Relaxed point defects in MgSnAg2Se4 (I-42m)

Each is one defect in a periodic cell, named by the atoms that it adds and removes. Nearby atoms may have rearranged, and its site needn't be the most stable one. Unless it was free, the lattice is the bulk crystal's, which may come from another functional.

Sn in place of one Se atom (Ag12Mg6Se23Sn7, charge -1, atomic moments summing to 0.6 μB), loosely relaxed in r2SCAN+rVV10:
48
Lattice="2.9528 -8.8583 -6.1867 2.9528 8.8583 -6.1867 8.8583 -2.9528 6.1867" pbc="T T T"
Mg 5.934 -0.027 -12.128
Ag 5.94 -3.131 -9.45
Ag 8.576 -0.83 -9.432
Ag 5.47 2.994 -9.022
Se 4.535 -4.431 -7.675
Se 4.224 1.281 -7.62
Se 7.152 -1.656 -7.523
Mg 3.119 -2.894 -6.171
Mg 9.094 -2.751 -6.19
Sn 5.907 0.078 -6.105
Sn 5.997 -5.783 -6.018
Se 7.638 -4.242 -4.754
Se 10.538 -1.247 -4.768
Se 4.566 4.359 -4.761
Se 7.473 1.541 -4.737
Se 13.228 -4.485 -4.592
Se 4.471 -1.367 -4.579
Sn 4.549 -7.221 -4.05
Ag 11.518 -3.052 -3.188
Ag 6.006 -3.006 -3.17
Ag 8.726 -5.989 -3.097
Ag 8.898 -0.067 -3.123
Ag 2.907 0.084 -3.01
Ag 6.005 2.935 -3.021
Se 6.598 -7.3 -2.3
Se 4.32 -4.315 -1.636
Se 10.258 -4.557 -1.476
Se 7.403 -1.499 -1.492
Se 10.326 1.538 -1.532
Se 4.437 1.567 -1.459
Se 7.501 4.5 -1.543
Se 1.426 -1.403 -1.413
Se 10.478 -10.37 -1.315
Sn 8.853 -8.481 -0.312
Mg 5.83 -5.886 -0.282
Sn 8.865 -2.988 -0.009
Sn 2.97 -2.891 -0.043
Mg 11.751 0.018 0.001
Mg 5.945 0.075 -0.028
Sn 8.86 2.976 -0.003
Se 7.398 -4.576 1.365
Se 10.536 -7.345 1.472
Se 4.589 -1.589 1.47
Se 10.269 -1.483 1.511
Se 7.432 1.49 1.531
Ag 9.011 -5.954 3.045
Ag 6.26 -2.963 3.124
Ag 8.825 -0.015 3.215

Sn in place of one Ag atom (Ag11Mg6Se24Sn7, charge +3), relaxed in r2SCAN+rVV10:
48
Lattice="2.9528 -8.8583 -6.1867 2.9528 8.8583 -6.1867 8.8583 -2.9528 6.1867" pbc="T T T"
Ag 5.882 -3.101 -9.299
Sn 5.91 2.959 -9.261
Ag 8.963 -0.064 -9.132
Se 4.412 1.42 -7.809
Se 4.377 -4.493 -7.671
Se 7.331 -1.532 -7.736
Sn 5.972 -5.777 -6.196
Mg 8.876 -2.954 -6.194
Mg 14.681 -3.028 -6.153
Mg 3.052 -2.868 -6.209
Sn 11.785 -0.145 -6.215
Sn 6.049 -0.013 -6.173
Sn 5.79 5.955 -6.089
Se 4.44 -1.324 -4.712
Se 7.35 1.569 -4.699
Se 4.461 4.33 -4.689
Se 4.487 -7.38 -4.565
Se 13.274 -4.52 -4.646
Se 7.432 -4.438 -4.627
Se 10.256 -1.399 -4.639
Ag 11.695 -3.021 -3.23
Ag 5.893 -2.896 -3.242
Ag 9.004 -5.882 -3.112
Ag 2.902 0.056 -3.109
Ag 8.693 0.031 -3.05
Ag 11.77 3.041 -3.012
Ag 5.88 2.912 -2.944
Se 4.433 -4.371 -1.57
Se 10.247 1.511 -1.565
Se 10.384 -10.339 -1.502
Se 7.55 -7.386 -1.506
Se 10.357 -4.393 -1.476
Se 7.309 -1.548 -1.518
Se 1.504 -1.434 -1.479
Se 7.408 4.443 -1.507
Se 4.323 1.461 -1.442
Mg 11.722 0.091 -0.056
Mg 6.02 -5.973 -0.003
Sn 8.854 -2.924 -0.026
Mg 5.892 -0.01 -0.002
Sn 8.826 2.953 -0.009
Se 10.353 -1.474 1.434
Se 7.421 -4.419 1.474
Se 4.416 -1.519 1.521
Se 7.397 1.456 1.471
Se 10.328 -7.373 1.581
Ag 8.867 -0.037 3.014
Ag 5.954 -2.974 3.09

Sn in place of one Ag atom (Ag11Mg6Se24Sn7, charge +1), relaxed in r2SCAN+rVV10:
48
Lattice="2.9528 -8.8583 -6.1867 2.9528 8.8583 -6.1867 8.8583 -2.9528 6.1867" pbc="T T T"
Ag 5.866 -2.94 -9.283
Sn 5.73 2.911 -9.32
Ag 8.733 0.024 -9.208
Se 4.436 -4.489 -7.755
Se 7.314 -1.473 -7.644
Se 4.328 1.348 -7.404
Sn 6.004 -5.864 -6.296
Mg 8.904 -2.907 -6.182
Mg 8.894 2.901 -6.101
Sn 5.879 5.958 -6.104
Sn 5.936 -0.074 -6.017
Mg 2.878 2.991 -6.011
Se 4.519 -7.386 -4.832
Se 7.44 -4.466 -4.727
Se 13.338 -4.393 -4.722
Se 10.37 -1.372 -4.687
Se 4.456 -1.612 -4.633
Se 7.413 1.425 -4.595
Se 4.474 4.459 -4.611
Ag 11.918 -2.841 -3.185
Ag 8.918 -5.897 -3.076
Ag 5.918 -3.15 -3.088
Ag 3.017 -0.044 -3.134
Ag 5.987 2.984 -3.058
Ag 8.825 -0.093 -2.974
Ag 11.78 2.87 -2.998
Se 10.265 -10.312 -1.553
Se 7.342 -7.341 -1.57
Se 10.347 -4.299 -1.612
Se 4.464 1.469 -1.574
Se 7.321 -1.586 -1.479
Se 1.527 -1.531 -1.546
Se 7.44 4.479 -1.501
Se 4.408 -4.446 -1.381
Se 10.295 1.443 -1.433
Mg 11.866 -5.806 -0.184
Sn 8.81 -8.821 -0.107
Sn 8.866 -2.976 0.001
Mg 5.92 0.009 -0.011
Sn 8.865 3.004 0.006
Se 10.226 -7.177 1.275
Se 7.438 -4.451 1.531
Se 4.376 -1.399 1.534
Se 7.403 1.517 1.473
Se 10.283 -1.55 1.575
Ag 5.886 -2.95 2.977
Ag 8.797 -0.01 3.055
Mg 8.858 -2.955 6.056

Sn in place of one Ag atom (Ag11Mg6Se24Sn7, charge +2, atomic moments summing to 0.7 μB), loosely relaxed in r2SCAN+rVV10:
48
Lattice="2.9528 -8.8583 -6.1867 2.9528 8.8583 -6.1867 8.8583 -2.9528 6.1867" pbc="T T T"
Ag 5.884 -3.016 -9.271
Sn 5.862 2.947 -9.273
Ag 8.86 -0.003 -9.187
Se 4.404 -4.492 -7.706
Se 7.33 -1.485 -7.698
Se 4.358 1.386 -7.637
Mg 3.018 -2.891 -6.258
Sn 5.983 -5.837 -6.249
Mg 8.883 -2.931 -6.196
Sn 11.762 -0.05 -6.244
Sn 5.975 -0.034 -6.113
Mg 8.915 2.904 -6.148
Sn 5.83 5.972 -6.098
Se 4.498 -7.397 -4.714
Se 7.442 -4.469 -4.689
Se 13.309 -4.461 -4.678
Se 4.461 -1.478 -4.672
Se 10.295 -1.388 -4.664
Se 7.375 1.49 -4.655
Se 4.463 4.404 -4.656
Ag 5.932 -3.031 -3.169
Ag 11.778 -2.952 -3.221
Ag 8.968 -5.898 -3.092
Ag 2.975 -0.01 -3.117
Ag 8.762 -0.017 -3.002
Ag 5.943 2.962 -3.016
Ag 11.767 2.968 -3.009
Se 10.303 -10.325 -1.528
Se 7.438 -7.353 -1.532
Se 4.437 -4.368 -1.457
Se 10.354 -4.369 -1.522
Se 7.327 -1.564 -1.498
Se 1.505 -1.472 -1.514
Se 4.405 1.474 -1.524
Se 10.279 1.481 -1.495
Se 7.427 4.463 -1.502
Sn 8.863 -2.951 -0.006
Mg 5.909 0.006 -0.015
Sn 8.846 2.978 0.004
Mg 11.753 5.874 -0.049
Mg 11.734 0.057 0.055
Se 10.27 -7.311 1.458
Se 7.425 -4.436 1.498
Se 10.328 -1.517 1.512
Se 4.397 -1.447 1.523
Se 7.405 1.479 1.474
Ag 5.909 -2.964 3.019
Ag 8.832 -0.035 3.044

One Ag vacancy (Ag31Mg16Se64Sn16, charge -1), relaxed in r2SCAN+rVV10:
127
Lattice="11.811 11.811 0 -11.811 11.811 0 0 11.811 12.3733" pbc="T T T"
Sn -2.938 2.986 0.035
Mg -5.909 5.938 0.011
Sn 2.92 8.837 0.016
Sn -8.875 8.889 0.007
Sn -2.948 8.856 0.006
Sn 8.879 8.908 0.022
Mg -5.915 11.831 0.015
Sn -8.893 14.758 0.049
Mg -0.041 5.844 0.093
Mg -11.785 11.936 0.107
Se 1.529 7.339 1.542
Se -4.386 7.386 1.528
Se -7.411 10.341 1.521
Se -1.467 10.314 1.498
Se 4.413 10.314 1.484
Se -4.41 13.311 1.514
Se 1.501 13.301 1.503
Se 7.413 13.273 1.495
Se -1.484 16.235 1.491
Se 4.427 16.225 1.499
Se -7.391 16.263 1.488
Se -4.395 19.223 1.499
Se 1.485 19.222 1.509
Se -1.509 22.198 1.54
Se -1.355 4.199 1.589
Se -10.463 13.556 1.628
Ag -9.03 11.859 2.937
Ag -2.814 5.812 2.973
Ag -0.002 8.779 3.09
Ag -2.955 11.77 3.086
Ag 2.964 11.78 3.101
Ag -5.973 14.729 3.091
Ag -0.011 14.739 3.091
Ag 5.941 14.732 3.092
Ag -2.964 17.688 3.103
Ag 2.953 17.7 3.087
Ag -5.916 20.645 3.1
Ag 5.89 20.641 3.086
Ag -0.011 20.697 3.098
Ag -8.923 17.534 3.228
Ag -2.87 23.756 3.239
Se -10.591 16.127 4.588
Se 7.405 16.278 4.638
Se -1.229 25.239 4.571
Se -1.509 7.368 4.699
Se 1.436 10.35 4.676
Se -4.476 10.362 4.688
Se -7.452 13.244 4.651
Se -1.488 13.277 4.693
Se 4.43 13.29 4.689
Se -4.477 16.243 4.677
Se 1.445 16.26 4.683
Se -7.405 19.165 4.668
Se -1.477 19.188 4.684
Se 4.435 19.169 4.702
Se -4.448 22.192 4.654
Se 1.481 22.17 4.69
Mg -8.953 14.817 6.092
Sn -0.021 23.663 6.14
Mg -2.861 26.562 6.081
Sn 0.015 5.897 6.151
Mg -2.962 8.891 6.187
Mg 2.951 8.882 6.176
Sn -5.945 11.849 6.167
Sn -0.003 11.826 6.19
Sn 5.915 11.835 6.181
Mg -2.963 14.791 6.189
Mg 2.951 14.791 6.191
Sn -5.929 17.721 6.179
Sn -0.009 17.731 6.19
Sn 5.937 17.7 6.168
Mg -2.967 20.701 6.17
Mg 2.959 20.69 6.192
Se -7.406 16.239 7.646
Se -4.392 25.116 7.633
Se -1.453 10.358 7.696
Se -4.457 13.292 7.674
Se 1.462 13.294 7.688
Se -1.449 16.249 7.697
Se 4.478 16.24 7.686
Se -10.337 19.188 7.667
Se -4.442 19.18 7.668
Se 1.472 19.181 7.686
Se 7.378 19.181 7.679
Se -7.356 22.173 7.683
Se -1.461 22.172 7.665
Se 4.46 22.165 7.694
Se 1.49 25.069 7.669
Se -1.477 28.09 7.675
Ag -0.008 26.552 9.218
Ag -0.003 14.739 9.34
Ag -2.962 17.693 9.282
Ag 2.96 17.671 9.263
Ag -5.908 20.643 9.28
Ag -0.041 20.63 9.27
Ag 5.908 20.638 9.281
Ag -11.775 20.668 9.289
Ag -8.88 23.594 9.282
Ag -2.971 23.602 9.274
Ag 2.928 23.574 9.292
Ag 8.83 23.608 9.268
Ag -5.896 26.503 9.285
Ag 5.882 26.584 9.275
Ag -2.95 29.518 9.3
Ag 2.94 29.498 9.277
Se -1.529 13.286 10.885
Se -4.439 16.236 10.892
Se 1.49 16.249 10.894
Se -7.425 19.219 10.877
Se -1.489 19.172 10.909
Se 4.392 19.212 10.867
Se -4.43 22.132 10.889
Se 1.452 22.112 10.884
Se 7.377 22.132 10.88
Se -10.365 22.188 10.932
Se -7.426 25.11 10.896
Se -1.498 25.123 10.86
Se 4.391 25.115 10.863
Se -4.437 28.038 10.874
Se 1.456 28.034 10.872
Se -1.496 31.049 10.876
Mg 5.906 17.751 12.37
Mg -0.006 23.644 12.368
Mg 5.895 23.643 12.371
Sn -2.959 26.583 12.369
Sn 2.946 26.591 12.368
Mg -0.005 29.558 12.368
